Relaxed structures from a DFT study of interstitial B at the Frank partial of interstitial type in Si (Fd-3m)

They can include metastable forms and reference structures, such as a clean host or a free molecule. Learned potentials proposed many of the starting structures, and made any amorphous part.

The defect in the dipole's cell (BSi624, charge -1), relaxed in r2SCAN:
625
Lattice="20.0514 -20.3168 -0.0005 20.2121 20.3168 -0.0013 0 0 15.3992" pbc="T T T"
Si 25.353 -12.398 0.02
Si 18.648 -9.762 0.022
Si 14.118 -9.167 0.009
Si 20.898 -9.009 0.039
Si 14.138 -6.775 0.044
Si 30.027 4.126 0.01
Si 23.333 5.92 0.047
Si 25.566 6.801 0.016
Si 18.799 9.022 0.031
Si 21.047 9.775 0.009
Si 14.335 12.4 0.021
Si 25.37 -10.056 0.055
Si 27.656 -9.53 0.098
Si 27.652 -7.15 0.11
Si 20.933 -6.654 0.076
Si 29.916 -6.566 0.118
Si 23.215 -5.96 0.093
Si 16.373 -5.9 0.066
Si 29.934 -4.169 0.149
Si 23.279 -3.573 0.131
Si 16.39 -3.519 0.113
Si 11.803 -2.813 0.119
Si 18.67 -2.738 0.119
Si 21.045 2.753 0.107
Si 23.322 3.539 0.089
Si 16.455 3.602 0.128
Si 16.498 5.978 0.09
Si 9.777 6.559 0.128
Si 18.776 6.67 0.066
Si 12.043 7.138 0.112
Si 12.04 9.519 0.095
Si 14.323 10.056 0.054
Si 25.577 -2.855 0.153
Si 18.725 -0.365 0.177
Si 25.608 -0.403 0.228
Si 21.003 0.38 0.168
Si 14.168 2.892 0.16
Si 9.757 4.162 0.174
Si 14.18 0.47 0.273
Si 11.918 -0.296 0.425
Si 29.871 0.497 1.108
Si 8.3 -1.338 1.476
Si 6.013 -1.135 1.602
Si 33.645 -1.065 1.635
Si 35.767 -1.902 1.737
Si 5.948 1.126 1.658
Si 33.287 1.184 1.658
Si 3.836 1.955 1.745
Si 22.084 18.353 1.738
Si 19.719 -19.146 1.76
Si 6.386 -4.765 1.841
Si 8.505 -3.633 1.841
Si 37.776 1.971 1.75
Si 22.126 16.012 1.835
Si 19.938 19.162 1.758
Si 24.114 -16.063 1.874
Si 17.547 -16.002 1.852
Si 19.743 -15.207 1.864
Si 26.44 -13.255 1.944
Si 13.071 -13.218 1.887
Si 19.748 -12.875 1.904
Si 15.253 -12.237 1.902
Si 21.984 -12.145 1.922
Si 15.272 -9.879 1.932
Si 10.812 -9.575 1.896
Si 17.5 -9.02 1.95
Si 10.858 -7.196 1.89
Si 33.318 -4.735 1.921
Si 35.602 -4.215 1.87
Si 6.359 4.737 1.9
Si 33.265 4.774 1.877
Si 26.729 6.05 1.942
Si 28.853 7.209 1.894
Si 22.196 9.035 1.935
Si 28.891 9.589 1.891
Si 24.423 9.897 1.914
Si 17.703 12.157 1.916
Si 24.43 12.253 1.882
Si 19.937 12.889 1.893
Si 26.615 13.227 1.865
Si 19.93 15.221 1.854
Si 28.741 -10.447 2.027
Si 22.013 -9.808 1.96
Si 24.29 -9.179 1.982
Si 31.003 -7.506 2.032
Si 24.324 -6.813 2.014
Si 17.524 -6.657 1.987
Si 26.607 -6.192 2.038
Si 12.981 -6.033 1.972
Si 19.787 -5.88 2.002
Si 12.972 -3.595 2.034
Si 19.827 -3.515 2.039
Si 15.233 -2.737 2.045
B 31.345 1.524 2.037
Si 24.489 2.759 2.016
Si 19.89 3.53 2.03
Si 31.201 3.511 1.97
Si 26.751 3.611 1.968
Si 19.92 5.895 1.992
Si 13.11 6.203 2.04
Si 22.182 6.673 1.97
Si 15.39 6.824 2.012
Si 8.693 7.492 2.038
Si 15.411 9.187 1.979
Si 17.685 9.821 1.953
Si 10.956 10.435 2.023
Si 13.252 13.256 1.951
Si 26.665 -3.778 2.077
Si 22.118 -2.781 2.052
Si 22.164 -0.404 2.091
Si 17.581 0.421 2.11
Si 24.442 0.362 2.132
Si 17.602 2.797 2.054
Si 10.793 3.155 2.133
Si 13.072 3.797 2.075
Si 28.98 -3.259 2.19
Si 15.313 -0.342 2.169
Si 10.877 0.718 2.424
Si 29.261 -0.95 2.784
Si 8.825 -0.066 3.338
Si 5.034 -1.924 3.548
Si 34.562 1.907 3.509
Si 31.119 0.245 3.603
Si 7.148 1.596 3.579
Si 20.742 -18.344 3.686
Si 32.634 -1.557 3.651
Si 2.879 -1.156 3.651
Si 36.813 -1.138 3.663
Si 2.831 1.157 3.668
Si 36.738 1.176 3.651
Si 18.905 18.362 3.675
Si 20.824 -16.002 3.783
Si 23.041 -15.265 3.801
Si 16.452 -15.241 3.784
Si 23.075 -12.951 3.843
Si 16.424 -12.916 3.818
Si 18.637 -12.104 3.832
Si 11.955 -10.229 3.826
Si 9.709 -6.539 3.804
Si 5.18 -4.213 3.756
Si 9.729 -4.149 3.788
Si 32.256 -3.841 3.848
Si 7.443 3.88 3.821
Si 29.973 4.2 3.828
Si 34.499 4.206 3.769
Si 29.983 6.575 3.83
Si 32.121 7.726 3.812
Si 25.582 9.184 3.839
Si 27.744 10.252 3.815
Si 21.049 12.116 3.82
Si 27.786 12.616 3.794
Si 23.262 12.926 3.802
Si 16.611 12.968 3.834
Si 23.223 15.247 3.765
Si 16.634 15.285 3.79
Si 18.851 16.019 3.773
Si 25.355 -12.395 3.869
Si 25.374 -10.051 3.905
Si 18.65 -9.761 3.87
Si 27.659 -9.523 3.947
Si 14.117 -9.164 3.859
Si 20.899 -9.01 3.887
Si 14.138 -6.772 3.894
Si 20.931 -6.657 3.923
Si 23.212 -5.966 3.939
Si 16.373 -5.898 3.915
Si 27.932 2.828 3.911
Si 23.328 3.534 3.937
Si 23.335 5.915 3.896
Si 16.497 5.978 3.939
Si 18.776 6.67 3.914
Si 25.57 6.791 3.865
Si 18.799 9.022 3.879
Si 12.04 9.517 3.946
Si 21.047 9.775 3.857
Si 14.324 10.05 3.904
Si 14.338 12.392 3.871
Si 27.668 -7.141 3.962
Si 29.946 -6.61 3.999
Si 23.265 -3.589 3.972
Si 16.39 -3.518 3.962
Si 25.554 -2.877 3.998
Si 11.802 -2.813 3.968
Si 18.67 -2.737 3.966
Si 18.73 -0.365 4.023
Si 21.011 0.379 4.01
Si 21.049 2.752 3.955
Si 14.168 2.891 4.009
Si 16.455 3.602 3.976
Si 9.756 4.161 4.024
Si 9.777 6.557 3.978
Si 12.042 7.136 3.962
Si 29.965 -4.24 4.072
Si 25.593 -0.454 4.068
Si 14.177 0.47 4.12
Si 27.885 0.298 4.209
Si 11.915 -0.296 4.273
Si 8.3 -1.336 5.325
Si 6.013 -1.135 5.449
Si 5.944 1.126 5.508
Si 33.776 1.164 5.529
Si 19.718 -19.144 5.602
Si 35.906 -1.953 5.632
Si 33.821 -1.103 5.569
Si 31.508 1.395 5.572
Si 3.833 1.955 5.595
Si 37.777 1.977 5.587
Si 22.075 18.357 5.581
Si 19.924 19.161 5.6
Si 24.113 -16.063 5.723
Si 17.554 -15.998 5.7
Si 19.75 -15.207 5.714
Si 13.087 -13.203 5.731
Si 15.267 -12.228 5.748
Si 10.809 -9.569 5.748
Si 10.857 -7.191 5.741
Si 6.386 -4.764 5.69
Si 35.636 -4.248 5.73
Si 8.505 -3.632 5.69
Si 31.197 3.687 5.738
Si 6.358 4.737 5.749
Si 33.319 4.79 5.71
Si 28.883 9.606 5.748
Si 24.431 12.252 5.729
Si 19.937 12.889 5.74
Si 26.615 13.227 5.715
Si 19.93 15.22 5.701
Si 22.124 16.016 5.681
Si 26.44 -13.255 5.793
Si 19.751 -12.875 5.753
Si 21.986 -12.146 5.771
Si 15.277 -9.872 5.78
Si 22.012 -9.81 5.809
Si 24.288 -9.182 5.831
Si 17.504 -9.017 5.798
Si 17.525 -6.655 5.835
Si 12.98 -6.031 5.822
Si 19.788 -5.88 5.85
Si 33.342 -4.733 5.753
Si 26.742 3.603 5.827
Si 19.919 5.894 5.84
Si 26.723 6.047 5.793
Si 22.181 6.672 5.817
Si 28.834 7.231 5.751
Si 22.196 9.035 5.783
Si 15.411 9.186 5.829
Si 17.684 9.823 5.8
Si 24.424 9.895 5.76
Si 17.703 12.16 5.762
Si 13.262 13.256 5.797
Si 28.743 -10.446 5.875
Si 31.019 -7.528 5.903
Si 24.316 -6.818 5.862
Si 26.597 -6.199 5.886
Si 26.637 -3.79 5.92
Si 12.97 -3.595 5.883
Si 19.824 -3.516 5.886
Si 22.114 -2.785 5.897
Si 15.232 -2.737 5.893
Si 22.157 -0.408 5.938
Si 17.601 2.796 5.901
Si 24.482 2.75 5.868
Si 19.889 3.53 5.875
Si 13.071 3.795 5.925
Si 13.109 6.201 5.89
Si 15.389 6.823 5.862
Si 8.693 7.492 5.887
Si 10.964 10.42 5.885
Si 28.914 -3.147 5.978
Si 15.31 -0.342 6.016
Si 17.578 0.42 5.953
Si 24.435 0.351 5.97
Si 10.791 3.153 5.982
Si 28.846 -0.69 6.237
Si 10.875 0.717 6.275
Si 8.821 -0.065 7.189
Si 30.865 0.047 7.294
Si 5.032 -1.923 7.395
Si 32.561 -1.594 7.446
Si 7.141 1.595 7.431
Si 20.736 -18.344 7.537
Si 2.876 -1.157 7.497
Si 2.826 1.156 7.518
Si 36.854 1.172 7.546
Si 34.719 1.955 7.465
Si 20.826 -16.002 7.634
Si 16.472 -15.222 7.635
Si 5.181 -4.212 7.606
Si 9.728 -4.147 7.64
Si 36.882 -1.142 7.553
Si 34.519 4.241 7.63
Si 27.783 12.622 7.648
Si 23.259 12.933 7.645
Si 23.222 15.252 7.61
Si 18.864 16.012 7.63
Si 18.958 18.353 7.553
Si 23.044 -15.266 7.652
Si 23.075 -12.952 7.693
Si 16.435 -12.902 7.67
Si 25.355 -12.395 7.719
Si 18.646 -12.097 7.683
Si 11.956 -10.231 7.673
Si 18.652 -9.757 7.72
Si 14.117 -9.165 7.708
Si 20.9 -9.009 7.737
Si 14.136 -6.773 7.743
Si 9.709 -6.537 7.656
Si 32.259 -3.879 7.675
Si 7.441 3.879 7.671
Si 29.966 4.188 7.666
Si 23.33 5.915 7.746
Si 29.983 6.573 7.667
Si 25.563 6.793 7.713
Si 32.124 7.723 7.656
Si 18.798 9.022 7.726
Si 25.578 9.188 7.688
Si 21.045 9.776 7.704
Si 27.738 10.26 7.671
Si 21.049 12.117 7.667
Si 14.342 12.395 7.721
Si 16.62 12.956 7.693
Si 16.648 15.269 7.656
Si 25.373 -10.052 7.754
Si 27.659 -9.524 7.795
Si 27.659 -7.142 7.808
Si 20.927 -6.658 7.772
Si 29.925 -6.565 7.823
Si 23.206 -5.97 7.789
Si 16.371 -5.9 7.764
Si 23.25 -3.593 7.823
Si 16.387 -3.519 7.81
Si 25.534 -2.881 7.846
Si 11.802 -2.813 7.819
Si 18.665 -2.739 7.814
Si 21.04 2.751 7.803
Si 27.899 2.837 7.777
Si 23.318 3.533 7.785
Si 16.454 3.6 7.824
Si 16.497 5.975 7.787
Si 9.776 6.555 7.827
Si 18.774 6.671 7.761
Si 12.044 7.129 7.816
Si 12.044 9.506 7.802
Si 14.325 10.051 7.754
Si 29.945 -4.167 7.863
Si 25.531 -0.456 7.94
Si 18.718 -0.366 7.868
Si 20.993 0.378 7.851
Si 14.167 2.89 7.858
Si 9.755 4.159 7.873
Si 14.179 0.469 7.97
Si 11.916 -0.297 8.123
Si 27.794 0.312 8.062
Si 8.294 -1.335 9.175
Si 31.392 1.348 9.222
Si 6.006 -1.135 9.301
Si 33.68 1.149 9.328
Si 33.741 -1.115 9.377
Si 5.935 1.126 9.361
Si 22.106 18.351 9.443
Si 19.757 -19.145 9.481
Si 6.384 -4.761 9.543
Si 8.503 -3.63 9.541
Si 35.851 -1.947 9.459
Si 3.821 1.953 9.451
Si 37.828 1.983 9.484
Si 22.133 16.01 9.536
Si 19.966 19.161 9.468
Si 24.111 -16.065 9.575
Si 17.562 -15.992 9.555
Si 19.755 -15.204 9.566
Si 26.438 -13.256 9.643
Si 13.08 -13.208 9.578
Si 19.753 -12.873 9.605
Si 15.263 -12.233 9.597
Si 21.987 -12.147 9.622
Si 15.273 -9.876 9.63
Si 10.811 -9.572 9.597
Si 17.501 -9.02 9.648
Si 10.858 -7.193 9.59
Si 33.328 -4.737 9.606
Si 35.624 -4.248 9.575
Si 31.188 3.65 9.56
Si 6.356 4.736 9.6
Si 33.307 4.782 9.56
Si 26.713 6.063 9.644
Si 28.84 7.221 9.6
Si 22.192 9.04 9.631
Si 28.887 9.598 9.595
Si 24.413 9.915 9.599
Si 17.71 12.151 9.617
Si 24.425 12.266 9.573
Si 19.943 12.884 9.594
Si 26.613 13.231 9.568
Si 13.254 13.253 9.644
Si 19.94 15.215 9.556
Si 28.74 -10.448 9.724
Si 22.01 -9.812 9.66
Si 24.285 -9.186 9.68
Si 31.002 -7.505 9.732
Si 24.308 -6.823 9.711
Si 17.52 -6.659 9.685
Si 26.588 -6.207 9.734
Si 12.981 -6.032 9.672
Si 19.781 -5.885 9.7
Si 12.972 -3.595 9.734
Si 19.813 -3.521 9.736
Si 22.097 -2.79 9.747
Si 15.234 -2.738 9.745
Si 24.465 2.753 9.718
Si 19.882 3.531 9.724
Si 26.724 3.623 9.684
Si 19.914 5.896 9.689
Si 13.111 6.198 9.742
Si 22.174 6.677 9.664
Si 15.391 6.819 9.71
Si 8.692 7.49 9.736
Si 15.414 9.181 9.677
Si 17.688 9.816 9.653
Si 10.956 10.433 9.724
Si 26.623 -3.799 9.76
Si 28.901 -3.156 9.806
Si 22.112 -0.411 9.787
Si 17.58 0.42 9.807
Si 24.366 0.353 9.821
Si 17.597 2.797 9.751
Si 10.792 3.152 9.832
Si 13.072 3.793 9.776
Si 15.312 -0.342 9.867
Si 28.835 -0.707 10.015
Si 10.877 0.716 10.124
Si 8.823 -0.066 11.037
Si 30.845 0.08 11.057
Si 5.038 -1.923 11.255
Si 32.528 -1.587 11.285
Si 7.145 1.595 11.277
Si 34.621 1.928 11.294
Si 20.741 -18.345 11.42
Si 2.885 -1.155 11.363
Si 36.858 -1.143 11.373
Si 2.83 1.156 11.387
Si 36.783 1.171 11.38
Si 18.941 18.355 11.386
Si 20.823 -16.003 11.49
Si 23.041 -15.267 11.504
Si 16.46 -15.234 11.483
Si 23.073 -12.954 11.545
Si 16.425 -12.912 11.52
Si 18.637 -12.104 11.533
Si 11.957 -10.233 11.523
Si 9.71 -6.537 11.505
Si 5.181 -4.212 11.46
Si 9.729 -4.147 11.488
Si 32.236 -3.875 11.524
Si 7.442 3.879 11.521
Si 29.972 4.156 11.51
Si 34.505 4.223 11.477
Si 29.995 6.551 11.51
Si 25.54 6.846 11.538
Si 32.125 7.718 11.506
Si 25.568 9.221 11.522
Si 27.745 10.255 11.521
Si 21.051 12.115 11.523
Si 27.787 12.618 11.497
Si 23.262 12.926 11.504
Si 16.617 12.955 11.538
Si 23.224 15.247 11.468
Si 16.646 15.269 11.499
Si 18.861 16.012 11.475
Si 25.353 -12.399 11.569
Si 25.368 -10.057 11.604
Si 18.645 -9.764 11.57
Si 27.654 -9.53 11.644
Si 14.118 -9.166 11.559
Si 20.893 -9.016 11.587
Si 14.138 -6.774 11.594
Si 20.918 -6.665 11.622
Si 23.195 -5.981 11.639
Si 16.373 -5.9 11.616
Si 27.879 2.842 11.613
Si 23.304 3.544 11.631
Si 23.323 5.927 11.592
Si 16.497 5.978 11.64
Si 18.776 6.67 11.616
Si 18.799 9.021 11.582
Si 12.04 9.517 11.645
Si 21.046 9.775 11.558
Si 14.326 10.043 11.599
Si 14.342 12.382 11.561
Si 27.648 -7.151 11.657
Si 29.915 -6.573 11.666
Si 29.921 -4.18 11.701
Si 23.235 -3.604 11.669
Si 16.389 -3.519 11.664
Si 25.515 -2.904 11.691
Si 11.803 -2.813 11.669
Si 18.669 -2.738 11.67
Si 18.718 -0.365 11.727
Si 20.993 0.381 11.716
Si 21.032 2.755 11.652
Si 14.168 2.89 11.71
Si 16.455 3.601 11.677
Si 9.756 4.16 11.723
Si 9.776 6.556 11.677
Si 12.041 7.136 11.662
Si 25.478 -0.476 11.759
Si 27.712 0.285 11.78
Si 14.18 0.469 11.821
Si 11.918 -0.297 11.973
Si 8.305 -1.336 13.027
Si 31.324 1.313 13.06
Si 6.018 -1.135 13.155
Si 33.76 -1.123 13.195
Si 5.953 1.126 13.213
Si 33.622 1.14 13.196
Si 19.692 -19.145 13.333
Si 35.866 -1.948 13.293
Si 3.844 1.955 13.303
Si 37.74 1.97 13.343
Si 22.08 18.355 13.292
Si 19.931 19.162 13.316
Si 24.115 -16.062 13.426
Si 17.54 -16.003 13.409
Si 19.738 -15.213 13.418
Si 13.075 -13.222 13.429
Si 15.257 -12.239 13.448
Si 10.813 -9.572 13.446
Si 10.858 -7.194 13.439
Si 6.387 -4.764 13.393
Si 33.336 -4.762 13.43
Si 35.625 -4.247 13.417
Si 8.506 -3.632 13.391
Si 31.182 3.621 13.424
Si 6.359 4.738 13.45
Si 33.3 4.765 13.41
Si 26.697 6.136 13.45
Si 28.897 9.586 13.445
Si 24.43 12.255 13.433
Si 19.937 12.888 13.445
Si 26.615 13.228 13.417
Si 19.931 15.22 13.408
Si 22.125 16.013 13.387
Si 26.44 -13.254 13.494
Si 19.74 -12.883 13.456
Si 21.974 -12.158 13.473
Si 15.272 -9.88 13.481
Si 21.997 -9.826 13.51
Si 24.268 -9.206 13.532
Si 17.501 -9.021 13.499
Si 17.524 -6.658 13.537
Si 12.981 -6.032 13.522
Si 26.674 3.745 13.452
Si 19.918 5.895 13.543
Si 22.179 6.675 13.52
Si 28.862 7.205 13.453
Si 22.195 9.037 13.485
Si 15.411 9.188 13.53
Si 17.685 9.822 13.505
Si 24.422 9.899 13.463
Si 17.703 12.158 13.469
Si 13.257 13.236 13.48
Si 28.739 -10.446 13.574
Si 31.001 -7.501 13.58
Si 24.283 -6.85 13.562
Si 26.555 -6.251 13.587
Si 19.787 -5.88 13.553
Si 26.564 -3.864 13.612
Si 12.972 -3.596 13.584
Si 19.827 -3.515 13.591
Si 28.808 -3.232 13.635
Si 22.118 -2.781 13.606
Si 15.233 -2.738 13.595
Si 22.146 -0.401 13.646
Si 17.6 2.797 13.605
Si 24.464 2.774 13.554
Si 19.887 3.531 13.58
Si 13.073 3.796 13.625
Si 13.11 6.203 13.59
Si 15.39 6.824 13.563
Si 8.693 7.492 13.587
Si 10.955 10.437 13.573
Si 28.649 -0.82 13.658
Si 15.311 -0.342 13.719
Si 17.578 0.421 13.661
Si 24.417 0.369 13.686
Si 10.793 3.154 13.682
Si 10.881 0.717 13.975
Si 30.717 -0.33 14.566
Si 8.83 -0.067 14.889
Si 5.035 -1.924 15.099
Si 32.555 -1.685 15.07
Si 7.155 1.596 15.131
Si 20.741 -18.345 15.244
Si 2.88 -1.156 15.204
Si 36.826 -1.137 15.233
Si 2.831 1.156 15.221
Si 34.49 1.908 15.206
Si 18.915 18.363 15.244
Si 20.822 -16.004 15.336
Si 16.437 -15.243 15.337
Si 5.181 -4.213 15.307
Si 9.729 -4.149 15.339
Si 36.685 1.173 15.254
Si 27.836 3.012 15.328
Si 34.475 4.212 15.344
Si 27.787 12.615 15.345
Si 23.223 15.248 15.316
Si 18.849 16.019 15.328
Si 23.04 -15.267 15.353
Si 23.073 -12.954 15.394
Si 16.417 -12.918 15.373
Si 18.631 -12.105 15.384
Si 11.958 -10.235 15.372
Si 9.71 -6.539 15.354
Si 32.258 -3.947 15.355
Si 27.78 0.61 15.378
Si 7.444 3.881 15.371
Si 30.015 6.524 15.376
Si 32.127 7.717 15.358
Si 25.58 9.191 15.391
Si 27.745 10.251 15.366
Si 21.05 12.116 15.372
Si 23.261 12.927 15.353
Si 16.611 12.967 15.392
Si 16.631 15.284 15.356
